Relaxed structures from a DFT study of interstitial F in amorphous InGaZnO4 of low density (4.75 g/cm³)

They can include metastable forms and reference structures, such as a clean host or a free molecule. Learned potentials proposed many of the starting structures, and made any amorphous part.

A periodic cell (FGa24In24O96Zn24, charge -1), relaxed in r2SCAN:
169
Lattice="13.8357 0 0 0 13.8357 0 0 0 13.8357" pbc="T T T"
O 8.568 8.586 0.177
O 5.259 11.482 0.206
O 6.98 5.237 0.31
O 13.25 10.27 0.289
In 2.886 7.363 0.447
O 11.754 7.909 0.618
Zn 1.359 10.526 0.574
O 3.047 9.569 0.748
O 10.21 11.282 0.665
O 0.867 7.527 0.831
Zn 8.714 4.607 0.931
Ga 8.643 10.293 0.996
O 9.777 6.141 1.301
In 11.494 9.823 1.368
O 8.82 2.808 1.569
Zn 5.794 5.597 1.696
Zn 8.058 13.408 1.657
O 13.293 5.409 1.797
O 4.155 6.715 1.908
O 7.579 11.435 1.933
Ga 5.761 11.813 1.935
Zn 11.588 6.273 1.997
Zn 8.557 7.568 1.998
O 6.098 13.613 2.16
O 9.579 9.297 2.501
Zn 0.657 6.693 2.626
O 1.236 10.879 2.556
O 7.061 6.722 2.753
O 4.781 4.383 3.037
Ga 8.522 2.272 3.248
O 4.615 11.235 3.205
O 8.815 0.404 3.254
O 12.075 10.453 3.26
Ga 3.841 5.893 3.545
Ga 2.824 10.984 3.475
O 6.716 2.32 3.585
Ga 13.804 10.005 3.553
Ga 6.015 0.624 3.753
O 0.158 8.186 3.769
O 11.201 6.761 3.852
O 2.114 6.24 4.106
O 4.457 1.354 4.341
Ga 5.134 3.168 4.387
O 3.104 9.395 4.386
In 10.314 10.14 4.357
Ga 6.6 6.971 4.492
O 9.255 3.095 4.78
O 6.467 8.765 4.77
Zn 4.903 9.864 4.804
O 2.406 12.301 4.764
Ga 8.638 13.317 4.84
Zn 9.684 6.963 4.889
Zn 12.648 7.196 4.928
O 8.803 11.502 4.903
O 4.914 6.391 5.005
Zn 3.306 0.117 5.234
O 6.84 13.622 5.246
O 8.08 6.051 5.287
O 1.766 1.357 5.365
O 12.553 2.215 5.424
In 1.737 8.251 5.388
O 0.367 10.198 5.397
O 13.387 13.098 5.516
O 3.634 3.768 5.574
O 9.293 8.777 5.598
Ga 8.109 4.246 5.702
Ga 0.045 1.028 5.848
O 6.327 3.841 5.796
Ga 0.984 11.905 5.826
O 9.981 0.227 5.863
Zn 10.581 2.097 5.866
Zn 1.817 5.398 5.866
In 7.593 10.054 5.895
O 0.328 6.777 6.132
O 11.28 10.877 6.152
O 5.779 11.014 6.168
Zn 12.929 3.845 6.347
Ga 2.453 2.657 6.451
O 11.699 8.114 6.504
In 11.496 12.851 6.458
Zn 12.741 9.81 6.748
Ga 5.928 12.758 6.671
O 0.996 3.857 6.825
In 4.923 5.086 6.792
O 4.321 13.57 6.918
O 11.764 5.193 6.967
O 2.534 8.689 7.289
O 8.778 4.118 7.46
O 2.928 5.595 7.522
O 1.142 11.689 7.619
O 0.245 0.98 7.706
In 9.989 8.719 7.692
O 11.014 2.555 7.756
O 5.546 6.847 7.836
In 12.838 6.93 7.824
O 7.95 9.632 7.962
O 3.021 1.992 8.057
Ga 10.574 4.31 8.104
O 7.082 12.782 8.132
O 8.884 7.07 8.327
O 13.468 9.103 8.404
Zn 1.47 9.885 8.388
O 11.867 13.452 8.42
Zn 12.597 1.887 8.452
In 3.604 7.392 8.475
O 5.378 3.854 8.552
In 3.548 13.744 8.821
In 7.388 3.62 8.891
In 1.471 4.609 8.923
In 6.988 7.87 8.887
In 0.203 13.079 8.86
O 10.792 10.19 9.053
Zn 7.909 11.138 9.118
O 3.784 11.606 9.241
Ga 4.021 2.888 9.316
O 13.798 5.893 9.284
F 13.692 3.144 9.465
O 11.528 7.546 9.503
Ga 7.695 13.725 9.578
O 7.482 1.707 9.716
O 10.748 4.848 9.825
Ga 12.248 9.27 9.843
In 11.09 12.135 9.839
O 4.93 8.534 9.892
O 9.04 12.54 10.027
O 1.893 13.413 10.038
O 2.566 6.62 10.126
Ga 4.856 10.406 10.054
O 13.206 11.652 10.13
O 4.603 1.345 10.158
O 2.827 3.854 10.286
In 9.332 6.418 10.267
O 1.821 9.586 10.292
O 7.734 4.975 10.366
O 6.6 10.732 10.465
In 12.411 6.05 10.832
O 7.776 7.834 10.837
In 2.29 11.559 10.963
Ga 6.15 1.485 11.142
Ga 1.75 7.933 11.125
O 6.662 13.558 11.193
Zn 3.202 5.242 11.596
Ga 4.939 7.65 11.628
O 12.339 9.48 11.638
O 5.1 5.845 11.713
O 4.196 10.961 11.773
O 0.199 7.231 11.909
O 11.347 12.557 11.898
O 10.493 6.439 11.992
In 6.88 4.679 12.219
O 3.226 8.117 12.312
Zn 7.627 9.027 12.313
In 13.064 11.353 12.259
In 6.288 11.854 12.258
O 6.566 2.588 12.474
O 12.62 4.743 12.48
Zn 10.749 4.47 12.56
O 1.246 11.615 12.733
O 5.713 8.824 12.831
O 9.081 3.785 12.871
O 8.074 10.973 12.887
In 9.585 12.455 12.871
Zn 13.199 8.442 13.216
O 2.301 5.479 13.274
Ga 4.32 9.968 13.377
Zn 8.346 2.098 13.576
Zn 10.088 7.385 13.564
O 8.548 0.169 13.729
In 0.269 5.622 13.679

A periodic cell (FGa24In24O96Zn24, charge -1), relaxed in HSE06:
169
Lattice="13.8357 0 0 0 13.8357 0 0 0 13.8357" pbc="T T T"
O 8.576 8.596 0.172
O 5.272 11.49 0.187
O 6.974 5.22 0.303
O 13.244 10.285 0.272
In 2.878 7.361 0.437
O 11.756 7.925 0.622
Zn 1.356 10.569 0.568
O 3.033 9.572 0.707
O 10.212 11.279 0.692
O 0.875 7.502 0.83
Zn 8.719 4.602 0.914
Ga 8.649 10.286 1.011
O 9.777 6.141 1.298
In 11.503 9.828 1.366
O 8.83 2.814 1.588
Zn 5.787 5.595 1.692
Zn 8.056 13.403 1.675
O 13.293 5.404 1.789
O 4.133 6.704 1.898
O 7.566 11.428 1.92
Ga 5.753 11.816 1.922
Zn 11.582 6.257 2.018
Zn 8.546 7.561 1.977
O 6.094 13.606 2.173
O 9.577 9.301 2.507
Zn 0.665 6.685 2.627
O 1.234 10.873 2.56
O 7.047 6.732 2.748
O 4.767 4.38 3.037
O 4.599 11.212 3.171
O 8.808 0.407 3.269
Ga 8.521 2.276 3.259
O 12.074 10.424 3.257
Ga 3.841 5.894 3.545
Ga 2.814 10.99 3.486
O 6.716 2.324 3.589
Ga 13.805 9.996 3.554
Ga 6.018 0.634 3.755
O 0.164 8.181 3.777
O 11.21 6.72 3.88
O 2.123 6.244 4.12
O 4.46 1.357 4.338
In 10.307 10.158 4.35
Ga 5.129 3.172 4.387
O 3.094 9.413 4.41
Ga 6.605 6.961 4.49
O 9.244 3.092 4.794
O 6.472 8.752 4.785
Zn 4.915 9.864 4.779
O 2.389 12.311 4.757
Zn 9.7 6.969 4.923
Zn 12.651 7.207 4.94
O 8.796 11.501 4.902
Ga 8.636 13.317 4.85
O 4.924 6.378 5.002
Zn 3.293 0.131 5.231
O 6.839 13.63 5.248
O 8.087 6.045 5.277
O 1.757 1.372 5.375
O 12.556 2.225 5.416
In 1.735 8.259 5.396
O 0.362 10.2 5.391
O 13.382 13.109 5.516
O 3.638 3.768 5.586
O 9.307 8.794 5.603
Ga 8.106 4.247 5.714
Ga 0.038 1.036 5.849
O 6.324 3.853 5.79
Ga 0.97 11.908 5.819
O 9.99 0.215 5.861
Zn 10.586 2.089 5.864
Zn 1.823 5.407 5.883
In 7.593 10.049 5.886
O 0.336 6.793 6.147
O 11.292 10.891 6.125
O 5.796 11.025 6.138
Zn 12.928 3.85 6.346
Ga 2.452 2.666 6.458
O 11.693 8.11 6.527
In 11.502 12.852 6.46
Ga 5.917 12.762 6.66
O 0.998 3.862 6.84
In 4.928 5.083 6.795
Zn 12.733 9.81 6.751
O 4.303 13.552 6.916
O 11.768 5.197 6.985
O 2.535 8.672 7.297
O 8.771 4.121 7.477
O 2.942 5.587 7.532
O 1.116 11.682 7.609
O 0.218 0.969 7.705
In 9.982 8.725 7.695
O 11.027 2.566 7.752
In 12.843 6.93 7.832
O 5.549 6.839 7.856
O 7.936 9.626 7.949
O 3.034 1.986 8.049
Ga 10.576 4.311 8.111
O 7.044 12.797 8.134
O 8.895 7.088 8.351
O 13.47 9.104 8.405
Zn 1.473 9.88 8.392
O 11.86 13.432 8.416
Zn 12.587 1.877 8.491
O 5.392 3.841 8.548
In 3.61 7.384 8.474
In 3.555 13.741 8.821
In 7.392 3.622 8.909
In 1.472 4.609 8.925
In 6.993 7.87 8.885
In 0.204 13.073 8.852
O 10.804 10.183 9.038
Zn 7.875 11.149 9.092
Ga 4.028 2.882 9.306
O 13.793 5.871 9.278
O 3.789 11.615 9.255
F 13.698 3.123 9.492
O 11.556 7.537 9.515
Ga 7.698 13.732 9.564
O 7.478 1.708 9.711
O 10.74 4.849 9.832
Ga 12.249 9.263 9.838
In 11.084 12.128 9.835
O 4.926 8.537 9.893
O 9.045 12.544 9.946
O 1.896 13.402 10.016
O 2.564 6.636 10.117
Ga 4.846 10.404 10.066
O 13.191 11.687 10.133
O 4.607 1.34 10.151
O 2.836 3.86 10.265
In 9.322 6.407 10.279
O 1.818 9.606 10.306
O 7.738 4.957 10.393
O 6.589 10.738 10.462
In 12.422 6.054 10.831
O 7.775 7.834 10.825
In 2.295 11.574 10.971
Ga 6.151 1.474 11.138
Ga 1.753 7.943 11.122
O 6.684 13.557 11.195
Zn 3.199 5.241 11.595
Ga 4.934 7.649 11.621
O 12.348 9.501 11.624
O 5.101 5.846 11.713
O 4.191 10.966 11.774
O 0.202 7.246 11.903
O 11.325 12.54 11.895
O 10.492 6.433 11.985
In 6.853 4.661 12.225
In 13.063 11.366 12.245
In 6.308 11.853 12.248
O 3.227 8.093 12.309
Zn 7.627 9.025 12.315
O 6.558 2.582 12.463
Zn 10.762 4.453 12.517
O 12.639 4.753 12.465
O 1.232 11.656 12.722
O 5.708 8.828 12.818
O 9.105 3.763 12.878
O 8.092 10.99 12.878
In 9.606 12.455 12.918
Zn 13.191 8.451 13.206
O 2.29 5.471 13.271
Ga 4.327 9.977 13.373
Zn 8.378 2.091 13.59
Zn 10.103 7.375 13.569
In 0.273 5.61 13.684
O 8.579 0.166 13.754
